Relaxed surfaces of Ba3Rb2Au18 (R-3m)

Miller indices refer to the conventional cell with roughly a = 5.7 Å, c = 58.2 Å. A slab's termination, or an adsorbate's site, needn't be the most stable one. Unless it was free, the lattice is the bulk crystal's, which may come from another functional.

A (20-25) slab (90 Au, 15 Ba and 10 Rb atoms), relaxed in r2SCAN+rVV10 with the first 54 atoms held:
115
Lattice="5.683 0 0 -2.8415 39.4938 0 0 0 29.8749" pbc="T T F"
Au 1.419 5.243 12.296
Au 4.264 5.243 12.296
Au 2.842 24.989 12.293
Ba 2.842 32.859 12.301
Au 1.419 10.926 12.764
Au 4.264 10.926 12.764
Ba 0 22.804 12.759
Au 0 30.674 12.768
Au 0 37.789 12.932
Au 2.842 13.37 13.085
Rb 2.842 28.641 13.197
Au 1.421 0.717 13.256
Au 4.262 0.717 13.256
Au 2.842 20.464 13.257
Au 0 3.136 13.581
Ba 0 18.214 13.734
Au 0 33.291 13.887
Au 2.842 15.963 14.211
Au -1.421 35.71 14.212
Au 1.421 35.71 14.212
Rb 2.842 7.787 14.271
Au 2.842 23.057 14.383
Au 2.842 38.132 14.536
Au 0 5.753 14.7
Ba 0 13.623 14.709
Au -1.419 25.501 14.703
Au 1.419 25.501 14.703
Ba 2.842 3.568 15.166
Au 2.842 11.438 15.175
Au -1.419 31.184 15.171
Au 1.419 31.184 15.171
Au 2.842 18.553 15.339
Au 2.842 33.628 15.492
Rb 0 9.405 15.604
Au 0 1.228 15.664
Au -1.421 20.975 15.663
Au 1.421 20.975 15.663
Au 0 23.394 15.988
Ba 0 38.472 16.141
Au 2.842 14.055 16.294
Au 1.42 16.475 16.619
Au 4.263 16.475 16.619
Au 2.842 36.221 16.618
Rb 2.842 28.045 16.678
Au 0 3.822 16.79
Au 0 18.897 16.943
Au 1.423 6.265 17.111
Au 4.26 6.265 17.111
Au 0 26.011 17.107
Ba 0 33.881 17.116
Au 1.423 11.949 17.579
Au 4.26 11.949 17.579
Ba 2.842 23.826 17.573
Au 2.842 31.696 17.582
Au 1.494 10.187 8.189
Au 4.189 10.188 8.188
Au 0 12.622 8.313
Rb -0.001 6.811 8.471
Ba 2.842 17.236 8.924
Au 2.843 2.125 9.053
Au 0.001 15.113 9.292
Ba 2.841 12.711 9.808
Au 2.841 4.737 9.921
Ba 0.001 2.647 10.302
Au 0.001 17.655 10.36
Au 0 10.46 10.464
Au -1.5 30.415 10.491
Au 1.5 30.415 10.49
Au 0 32.813 10.707
Au 2.841 0.083 10.804
Rb 2.842 8.31 10.786
Au -1.378 20.001 10.909
Au 1.379 20 10.909
Rb -0.001 26.961 10.897
Au 2.841 22.464 11.185
Ba 2.841 37.442 11.184
Au -0.001 13.111 11.538
Au 1.433 15.492 11.752
Au 4.25 15.493 11.752
Au -0.002 35.263 11.752
Au 2.842 2.796 12.074
Au 2.842 17.888 12.135
Au 0 14.404 17.828
Au 1.434 1.699 18.037
Au 4.25 1.699 18.037
Au 2.842 38.831 18.007
Au 0 21.471 18.079
Au 2.843 4.109 18.293
Ba 2.841 19.214 18.582
Au 2.842 34.22 18.677
Au -1.351 36.658 18.915
Au 1.349 36.657 18.914
Au 0 17.021 19.021
Rb 0 8.864 19.089
Rb 0.001 29.726 19.122
Au -0.001 39.072 19.326
Au 2.841 6.746 19.399
Au 0 24.044 19.408
Au -1.513 26.355 19.373
Au 1.513 26.355 19.372
Ba 2.841 14.684 19.661
Au -0.001 12.563 19.951
Ba 0.001 4.266 20.162
Au 2.842 2.188 20.441
Au 0 19.575 20.423
Au -1.495 21.929 20.377
Au 1.495 21.929 20.377
Au 0 15.004 21.141
Rb 2.84 10.444 21.431
Au 1.488 17.385 21.35
Au 4.194 17.385 21.35
Au 2.843 4.607 21.566
Au 2.841 19.811 21.564
Au 1.341 6.983 21.666
Au 4.343 6.983 21.665

A (01-15) slab (54 Au, 9 Ba and 6 Rb atoms), relaxed in r2SCAN+rVV10 with the first 27 atoms held:
69
Lattice="5.683 0 0 2.8415 20.9858 0 0 0 29.2025" pbc="T T F"
Au 4.26 11.725 12.037
Au 7.106 11.725 12.037
Au 2.842 14.187 12.192
Ba 5.683 19.062 12.48
Au 5.683 2.951 12.768
Au 1.419 5.414 12.924
Au 4.264 5.414 12.924
Au 5.683 0.193 13.38
Rb 2.842 8.85 13.49
Au 5.683 13.542 13.701
Au 4.263 15.983 13.846
Au 7.103 15.983 13.846
Au 2.842 18.419 13.99
Ba 2.842 2.396 14.314
Au 5.683 10.762 14.305
Au 5.683 4.453 15.186
Ba 2.842 12.819 15.176
Au 5.683 17.781 15.501
Au 4.262 20.218 15.644
Au 7.105 20.218 15.644
Au 5.683 1.672 15.79
Rb 2.842 6.365 16
Au 5.683 15.021 16.11
Au 1.419 9.801 16.567
Au 4.264 9.801 16.567
Au 5.683 12.263 16.722
Ba 2.842 17.138 17.01
Ba 2.841 20.972 7.939
Au 2.842 4.634 8.22
Au 1.349 7.041 8.541
Au 4.334 7.04 8.539
Rb 5.68 10.734 8.548
Au 2.841 2.003 8.714
Au 2.842 15.469 9.088
Au 4.303 17.89 9.341
Au 7.062 17.89 9.341
Au 5.683 20.293 9.279
Ba 5.683 4.258 9.675
Au 2.839 12.834 9.805
Ba 5.683 14.833 10.496
Au 2.841 6.301 10.727
Au 2.841 19.704 10.966
Au 1.409 1.14 11.057
Au 4.274 1.141 11.058
Au 2.842 3.513 11.305
Rb 5.683 8.307 11.433
Au 2.841 16.96 11.584
Au 2.841 1.026 17.211
Au 1.411 3.496 17.484
Au 4.273 3.496 17.485
Au 5.684 19.195 17.889
Rb 5.683 6.933 18.049
Au 2.842 11.686 18.132
Au 4.251 14.088 18.354
Au 7.116 14.087 18.354
Au 2.842 8.907 18.743
Au 5.684 16.415 18.694
Ba 5.683 0.357 18.964
Au 2.843 2.351 19.642
Ba 5.683 11.169 19.955
Au 2.842 15.89 20.049
Au 4.193 18.32 20.078
Au 7.175 18.32 20.077
Au 5.683 20.714 20.336
Au 2.843 13.142 20.62
Rb 5.686 4.489 20.949
Au 1.342 8.2 20.919
Au 4.342 8.199 20.917
Au 2.842 10.554 21.262

A (11-26) slab (72 Au, 12 Ba and 8 Rb atoms), relaxed in r2SCAN+rVV10 with the first 34 atoms held:
92
Lattice="9.8433 0 0 3.2811 20.1349 0 0 0 26.7271" pbc="T T F"
Au 5.743 7.474 11.41
Au 10.665 7.475 11.407
Au 3.282 12.314 11.351
Rb 9.843 3.827 11.816
Au 4.922 14.522 12.001
Ba 8.203 14.521 12.001
Au 11.484 14.519 12
Rb 3.281 5.08 12.185
Au 2.46 1.432 12.595
Au 7.381 1.433 12.591
Au 3.28 16.728 12.65
Au 5.742 11.913 12.714
Au 10.663 11.913 12.715
Au 8.201 7.074 12.771
Au 4.922 18.934 13.299
Au 11.484 18.937 13.3
Ba 8.203 19.023 13.325
Ba 3.281 9.217 13.402
Au 6.562 9.306 13.428
Au 9.843 9.302 13.427
Au 9.846 1.031 13.956
Au 5.742 16.326 14.014
Au 10.664 16.327 14.012
Au 5.743 6.673 14.133
Au 10.665 6.672 14.136
Au 8.204 11.512 14.077
Rb 4.922 3.025 14.542
Ba 3.281 13.719 14.727
Au 6.562 13.717 14.726
Au 9.843 13.72 14.727
Rb 8.203 4.278 14.911
Au 2.46 0.631 15.317
Au 7.381 0.63 15.321
Au 8.202 15.926 15.376
Ba 3.302 10.703 7.969
Au 6.721 10.785 8.09
Au 9.686 10.823 8.082
Rb 4.505 4.461 8.575
Au 10.802 8.46 8.739
Au 8.194 13.026 8.739
Au 5.505 17.8 8.666
Au 10.877 17.805 8.661
Rb 8.445 5.995 8.831
Au 5.675 8.37 8.752
Au 9.798 2.634 8.951
Ba 3.273 15.431 9.144
Au 6.661 15.26 9.244
Au 9.729 15.262 9.237
Au 5.599 12.779 9.814
Au 10.81 12.793 9.81
Au 2.395 2.157 9.923
Au 7.343 2.246 9.925
Au 8.201 17.469 9.917
Au 3.288 7.82 10.135
Ba 3.256 19.805 10.281
Au 6.672 19.722 10.437
Au 9.717 19.745 10.429
Ba 8.207 9.966 10.705
Au 4.905 10.143 10.756
Au 1.669 10.153 10.78
Au 4.901 1.805 11.236
Au 5.768 17.15 11.316
Au 10.634 17.155 11.313
Au 5.716 11.09 15.412
Au 10.693 11.085 15.414
Au 3.301 6.3 15.491
Au 9.814 18.086 15.948
Au 6.579 18.097 15.971
Ba 3.276 18.274 16.023
Au 1.767 8.494 16.298
Au 4.811 8.518 16.29
Ba 8.228 8.435 16.446
Au 4.914 0.285 16.592
Au 5.808 5.947 16.804
Au 10.703 5.859 16.802
Au 3.283 10.77 16.81
Au 10.517 15.446 16.917
Au 5.885 15.461 16.913
Au 4.823 12.98 17.483
Au 11.599 12.978 17.49
Ba 8.211 12.809 17.583
Au 8.248 5.471 17.776
Rb 9.602 2.11 17.896
Au 3.29 15.213 17.989
Au 10.526 19.78 17.988
Au 5.809 19.87 17.976
Au 5.979 10.44 18.062
Au 10.451 10.435 18.066
Rb 3.697 3.644 18.152
Au 11.641 17.416 18.645
Au 4.763 17.454 18.638
Ba 8.182 17.537 18.758

A (11-26) slab (72 Au, 12 Ba and 8 Rb atoms), relaxed in r2SCAN+rVV10 with the first 40 atoms held:
92
Lattice="9.8433 0 0 3.2811 20.1349 0 0 0 28.1039" pbc="T T F"
Au 9.846 1.031 11.918
Au 8.204 11.512 12.04
Au 5.742 16.326 11.976
Au 10.664 16.327 11.975
Au 5.743 6.673 12.095
Au 10.665 6.672 12.099
Rb 4.922 3.025 12.505
Ba 3.281 13.719 12.689
Au 6.562 13.717 12.689
Au 9.843 13.72 12.689
Rb 8.203 4.278 12.873
Au 2.46 0.631 13.279
Au 7.381 0.63 13.283
Au 8.202 15.926 13.338
Au 5.742 11.111 13.403
Au 10.663 11.111 13.402
Au 3.279 6.272 13.46
Au 6.562 18.135 13.988
Au 9.843 18.132 13.987
Ba 3.281 18.221 14.014
Ba 8.203 8.415 14.09
Au 1.641 8.504 14.117
Au 4.922 8.5 14.116
Au 4.924 0.229 14.644
Au 5.742 15.525 14.701
Au 10.664 15.524 14.702
Au 5.743 5.87 14.825
Au 10.665 5.871 14.821
Au 3.282 10.71 14.766
Rb 9.843 2.223 15.231
Au 4.922 12.918 15.415
Ba 8.203 12.917 15.415
Au 11.484 12.915 15.415
Rb 3.281 3.476 15.599
Au 5.741 19.963 16.009
Au 10.662 19.964 16.005
Au 5.742 10.309 16.128
Au 10.663 10.309 16.129
Au 3.28 15.124 16.064
Au 8.201 5.47 16.186
Au 10.233 12.628 8.109
Au 3.312 7.964 8.414
Ba 8.217 10.054 8.527
Au 1.685 10.145 8.69
Au 4.904 10.171 8.778
Rb 9.451 3.837 9.285
Au 3.317 12.329 9.401
Au 6.218 17.127 9.386
Au 10.708 7.528 9.461
Au 5.773 7.591 9.459
Rb 3.564 4.894 9.707
Ba 8.225 14.607 9.76
Au 11.578 14.529 10.024
Au 4.837 14.555 9.972
Au 5.917 12.058 10.494
Au 7.339 1.453 10.66
Au 2.422 1.55 10.663
Au 8.21 7.101 10.732
Au 10.713 11.928 10.72
Au 3.275 16.716 10.696
Ba 8.19 19.172 11.046
Au 4.847 18.946 11.184
Au 11.551 18.894 11.267
Ba 3.282 9.242 11.395
Au 9.803 9.333 11.387
Au 6.596 9.371 11.412
Au 4.888 17.265 16.692
Au 11.524 17.303 16.717
Ba 8.202 17.394 16.709
Au 9.776 7.741 16.837
Au 6.637 7.689 16.92
Ba 3.293 7.464 17.058
Au 0.864 5.047 17.444
Au 5.781 4.951 17.441
Au 8.209 9.919 17.408
Au 10.614 14.708 17.383
Au 3.274 19.535 17.372
Au 5.567 14.578 17.61
Au 6.647 12.08 18.132
Au 9.749 12.107 18.08
Ba 3.259 12.028 18.344
Rb 4.639 1.606 18.397
Au 5.71 19.045 18.644
Au 10.619 19.108 18.643
Au 5.266 9.508 18.718
Au 8.167 14.307 18.703
Rb 8.595 2.664 18.818
Au 6.579 16.464 19.326
Au 9.799 16.491 19.414
Ba 3.267 16.582 19.577
Au 8.172 18.671 19.69
Au 11.094 14.007 19.995

A (20-25) slab (90 Au, 15 Ba and 10 Rb atoms), relaxed in r2SCAN+rVV10 with the first 43 atoms held:
115
Lattice="5.683 0 0 -2.8415 39.4938 0 0 0 27.4781" pbc="T T F"
Au 1.421 15.452 11.81
Au 4.262 15.452 11.81
Au 0 35.199 11.809
Rb 0 27.022 11.869
Au 2.842 2.799 11.981
Au 2.842 17.874 12.134
Au 1.419 5.243 12.301
Au 4.264 5.243 12.301
Au 2.842 24.989 12.298
Ba 2.842 32.859 12.307
Au 1.419 10.926 12.77
Au 4.264 10.926 12.77
Ba 0 22.804 12.764
Au 0 30.674 12.773
Au 0 37.789 12.937
Au 2.842 13.37 13.09
Rb 2.842 28.641 13.202
Au 1.421 0.717 13.261
Au 4.262 0.717 13.261
Au 2.842 20.464 13.262
Au 0 3.136 13.586
Ba 0 18.214 13.739
Au 0 33.291 13.892
Au 2.842 15.963 14.216
Au -1.421 35.71 14.217
Au 1.421 35.71 14.217
Rb 2.842 7.787 14.276
Au 2.842 23.057 14.388
Au 2.842 38.132 14.541
Au 0 5.753 14.705
Ba 0 13.623 14.714
Au -1.419 25.501 14.709
Au 1.419 25.501 14.709
Ba 2.842 3.568 15.171
Au 2.842 11.438 15.18
Au -1.419 31.184 15.177
Au 1.419 31.184 15.177
Au 2.842 18.553 15.344
Au 2.842 33.628 15.498
Rb 0 9.405 15.609
Au 0 1.228 15.669
Au -1.421 20.975 15.668
Au 1.421 20.975 15.668
Ba 2.841 21.526 8.003
Rb 0.002 27.736 8.099
Au 1.494 10.052 8.192
Au 4.189 10.052 8.193
Au 2.844 29.654 8.232
Au -0.001 12.455 8.297
Au 0 19.441 8.312
Au 2.842 36.892 8.322
Rb 0.001 6.662 8.394
Au -1.486 39.301 8.558
Au 1.488 39.302 8.559
Au 2.841 2.2 8.74
Ba 2.841 17.095 8.757
Au 2.841 32.344 9.145
Au 0.001 14.929 9.292
Au -1.471 34.737 9.41
Au 1.471 34.737 9.41
Au -0.001 22.015 9.496
Au 0.001 37.083 9.472
Ba 2.841 12.586 9.82
Au 2.844 4.656 9.906
Au -1.379 24.375 10.012
Au 1.379 24.374 10.013
Ba 0 2.534 10.226
Au 0 32.614 10.341
Au 0 17.458 10.352
Au 0.001 10.395 10.474
Au -1.434 30.232 10.5
Au 1.435 30.232 10.499
Rb 2.842 8.244 10.804
Au -1.423 19.869 10.781
Au 1.422 19.868 10.782
Au 2.842 0.173 10.87
Au 2.841 22.289 11.18
Ba 2.842 37.461 11.313
Au -0.001 13.067 11.542
Au 0.001 23.36 15.936
Ba 0 38.46 16.165
Au 2.842 14.139 16.298
Au 2.841 36.254 16.608
Au 1.423 16.559 16.697
Au 4.261 16.559 16.696
Rb 2.841 28.183 16.674
Au 1.434 6.196 16.978
Au 4.248 6.195 16.979
Au -0.001 26.032 17.004
Au 0 3.813 17.138
Au 0 18.969 17.126
Ba 0 33.893 17.252
Au 1.379 12.053 17.466
Au 4.304 12.053 17.465
Au 2.839 31.771 17.572
Ba 2.842 23.841 17.658
Au 0.001 14.413 17.982
Au 2.841 38.838 18.006
Au 1.471 1.69 18.068
Au 4.212 1.69 18.068
Au -0.001 21.498 18.186
Au 2.842 4.083 18.333
Ba 2.842 19.332 18.721
Au 2.842 34.227 18.738
Au -1.355 36.62 18.92
Au 1.354 36.619 18.919
Rb -0.001 29.765 19.084
Au 2.839 6.773 19.246
Au 0 16.986 19.166
Au 0.001 23.972 19.181
Au 0 39.029 19.156
Au -1.494 26.375 19.286
Au 1.494 26.375 19.285
Rb -0.002 8.691 19.379
Ba 2.842 14.901 19.476

A (2 0 -2 11) slab (90 Au, 15 Ba and 10 Rb atoms), relaxed in r2SCAN+rVV10 with the first 42 atoms held:
115
Lattice="5.683 0 0 -2.8415 42.6396 0 0 0 26.8045" pbc="T T F"
Au 0 4.168 11.436
Au -1.42 25.487 11.435
Au 1.42 25.487 11.435
Au 0 39.166 11.383
Au 1.423 9.401 11.708
Au 4.26 9.401 11.708
Au 0 23.054 11.667
Au 2.842 30.719 11.705
Rb 2.842 34.481 11.761
Au 0 6.948 11.947
Ba 2.842 18.109 12.166
Ba 2.842 2.083 12.409
Ba 0 28.696 12.653
Au 2.842 39.857 12.871
Rb 0 12.325 13.057
Au 0 16.086 13.113
Au -1.419 37.405 13.11
Au 1.419 37.405 13.11
Au 2.842 23.751 13.152
Au 0 -0.002 13.382
Au 2.842 7.639 13.435
Au 1.421 21.319 13.383
Au 4.262 21.319 13.383
Au 0 18.888 13.613
Au 1.42 5.208 13.665
Au 4.263 5.208 13.665
Au 2.842 26.529 13.666
Au 0 2.776 13.896
Au 2.842 10.441 13.935
Au -1.419 31.762 13.938
Au 1.419 31.762 13.938
Rb 2.842 14.202 13.991
Au 2.842 29.309 14.177
Ba 0 40.471 14.395
Ba 0 24.444 14.639
Ba 0 8.418 14.882
Au 2.842 19.579 15.101
Au 1.419 17.126 15.34
Au 4.264 17.126 15.34
Rb 2.842 34.686 15.287
Au 2.842 38.448 15.343
Au 2.842 3.473 15.381
Ba 0 0.017 7.948
Rb 2.84 9.89 8.281
Ba 2.842 26.428 8.287
Au 0 38.061 8.355
Au 0.001 21.729 8.711
Au -1.497 35.701 8.758
Au 1.498 35.701 8.758
Au 0.002 40.689 8.77
Au 0.001 5.575 8.914
Au 2.843 13.942 8.919
Au 1.495 19.325 9.014
Au 4.189 19.325 9.014
Au -0.001 24.392 9.113
Au 2.841 16.884 9.211
Au 2.841 0.741 9.279
Au 1.459 3.135 9.256
Au 4.224 3.135 9.256
Rb 0.001 12.371 9.39
Au -0.001 8.241 9.513
Au 0 27.124 9.54
Au -1.379 29.518 9.643
Au 1.379 29.518 9.643
Rb 0 32.645 9.65
Ba 2.842 38.471 9.823
Ba 2.842 22.274 10.075
Ba 2.842 6.204 10.333
Au 0.001 17.396 10.32
Au 0.001 1.366 10.93
Au 1.452 15.139 10.999
Au 4.232 15.139 10.999
Au 0 36.404 10.955
Au -1.421 41.58 11.106
Au 1.421 41.581 11.107
Au 0 20.215 11.184
Au 2.842 27.87 11.276
Au 2.842 22.406 15.58
Au -0.001 29.911 15.576
Au 1.417 1.118 15.68
Au 4.266 1.118 15.68
Au 2.841 41.356 15.784
Au 2.841 6.317 15.866
Au -1.409 27.522 15.877
Au 1.409 27.523 15.877
Au 1.392 11.396 16.049
Au 4.29 11.396 16.049
Au -0.001 32.685 16.09
Au 2.841 25.206 16.294
Au 2.841 9.136 16.714
Ba 0 20.337 16.694
Ba 0 4.263 16.996
Ba 2.84 30.443 17.368
Au -1.38 39.674 17.386
Au 1.38 39.674 17.386
Au 2.842 18.266 17.526
Rb 0 36.515 17.487
Au 0 42.068 17.518
Rb 2.84 14.208 17.645
Au 0.002 25.757 17.631
Au -1.352 23.335 17.74
Au 1.352 23.334 17.74
Au 0 9.659 17.827
Au 2.842 2.16 18.007
Au 1.346 7.22 18.032
Au 4.336 7.22 18.032
Au -0.001 12.628 18.101
Au 2.841 20.933 18.083
Au 0 28.497 18.122
Au -1.507 33.41 18.249
Au 1.506 33.41 18.249
Au 2.841 4.827 18.356
Au -0.001 31.09 18.667
Ba 0 0.118 18.796
Rb 0 16.702 18.836

A (10-17) slab (54 Au, 9 Ba and 6 Rb atoms), relaxed in r2SCAN+rVV10 with the first 25 atoms held:
69
Lattice="5.683 0 0 -2.8415 22.4721 0 0 0 28.22" pbc="T T F"
Rb 0 12.771 11.809
Ba 2.842 2.515 12.18
Rb 2.842 14.732 12.552
Au 2.842 8.146 12.65
Au 2.842 10.983 12.869
Au 1.42 5.75 13.12
Au 4.263 5.75 13.12
Au 2.842 20.192 13.123
Au 0 0.537 13.355
Au 0 3.352 13.591
Au -1.419 17.775 13.604
Au 1.419 17.775 13.604
Ba 0 9.064 14.013
Ba 0 20.953 14.579
Au 2.842 4.193 15
Au -1.419 12.242 14.987
Au 1.419 12.242 14.987
Au 2.842 7.008 15.236
Au 1.421 1.796 15.472
Au 4.262 1.796 15.472
Au 2.842 9.826 15.469
Au 2.842 19.034 15.722
Au 2.842 21.872 15.941
Rb 2.842 15.286 16.04
Ba 0 5.03 16.411
Ba 2.842 22.429 7.952
Rb 0 11.973 8.215
Au 0 5.567 8.376
Au 0 8.256 8.773
Au 0 17.824 8.843
Au 1.465 3.203 8.928
Au 4.218 3.203 8.928
Au 0 20.513 8.985
Au 2.842 0.806 9.181
Au -1.48 15.438 9.484
Au 1.48 15.438 9.484
Ba 2.842 6.51 9.593
Ba 2.842 18.415 10.24
Au 0 1.642 10.77
Au 1.416 9.741 10.772
Au 4.267 9.741 10.772
Au 0 4.453 11.016
Au -1.432 21.726 11.184
Au 1.432 21.726 11.184
Au 0 7.303 11.33
Au 0 16.563 11.544
Au 0 19.406 11.739
Au 0 10.611 16.792
Rb 0 17.2 16.819
Au 0 13.454 17.031
Au 2.842 0.236 17.249
Au 1.413 8.266 17.342
Au 4.27 8.266 17.342
Au 2.842 3.123 17.551
Au -1.415 20.262 17.815
Au 1.415 20.262 17.815
Au 2.842 5.994 17.967
Ba 2.842 11.414 18.497
Ba 0 1.044 18.982
Au -1.488 14.552 19.085
Au 1.488 14.552 19.085
Au 0 6.715 19.247
Au 0 9.551 19.442
Au 1.348 4.3 19.59
Au 4.335 4.3 19.59
Au 0 12.218 19.729
Au 0 21.739 19.802
Au 2.842 1.959 20.152
Rb 0 18.052 20.427
